Crystal record: Ag2GeSSe2 (Imm2)

Ag2GeSSe2 was derived from Cu2GeSSe2 (Imm2; itself a constructed crystal) by replacing Cu by Ag.

We optimised the atoms and lattice with plane-wave r2SCAN in our DFT code, keeping the symmetry. We then ran TASK (VASP) on the result. For comparison we relaxed it with PBEsol (our DFT code) and the machine-learned potential PET-MAD-S 1.6.

Computing times, on virtual CPUs of a shared Intel Xeon server
Method | k-points | One run
r2SCAN (our DFT code) | 10×10×10 | 3.1 min on 4 CPUs
PBEsol (our DFT code) | 10×10×10 | 3.8 min on 2 CPUs
TASK (VASP) | 10×10×10 | not given
r2SCAN+SOC (our DFT code) | 10×10×10 | 5.7 min on 4 CPUs
HSEsol (our DFT code) | 10×10×10 | 3.5 min on 16 CPUs
HSE06 (our DFT code) | 10×10×10 | 3.9 min on 16 CPUs
PET-MAD-S 1.6 | n/a | under 1 s on 1 CPU
One run is the wall time to compute the 6-atom cell from scratch, at fixed geometry with those k-points, plus any analysis of its bands, orbitals and charges, which differs between methods.

The formation energy's elemental references include the S8 molecule. TASK is a meta-GGA for band gaps, whose exchange depends strongly on the kinetic energy density, with LDA correlation. The density of states is a broadened average over interpolated bands, and can be 20% or more from the value at the Fermi level itself.

data_Ag2GeSSe2
_symmetry_space_group_name_H-M 'Imm2'
_symmetry_Int_Tables_number 44
_cell_length_a 3.902
_cell_length_b 12.103
_cell_length_c 6.181
_cell_angle_alpha 90
_cell_angle_beta 90
_cell_angle_gamma 90
loop_
_atom_site_label
_atom_site_fract_x
_atom_site_fract_y
_atom_site_fract_z
S1 0 0.5 0.2947
Ag1 0 0.3563 0.0002
Ge1 0 0 0.0203
Se1 0 0.1634 0.2166

Formation energy (eV/atom): r2SCAN gives −0.220, PBEsol gives −0.149, PET-MAD-S 1.6 gives −0.230
Volume per atom (Å³): r2SCAN gives 24.32, PBEsol gives 23.68, PET-MAD-S 1.6 gives 24.26
Bulk modulus (GPa): PBEsol gives 55, PET-MAD-S 1.6 gives 46
Density of states at E_F (states/eV per atom): r2SCAN gives 0.14, PBEsol gives 0.23, TASK gives 0.07
Shear modulus (GPa): PBEsol gives 13, PET-MAD-S 1.6 gives 9
Debye temperature from elasticity (K): PBEsol gives 179, PET-MAD-S 1.6 gives 153

It has no band gap in r2SCAN.

At 0 K, r2SCAN finds no imaginary vibration at the zone centre.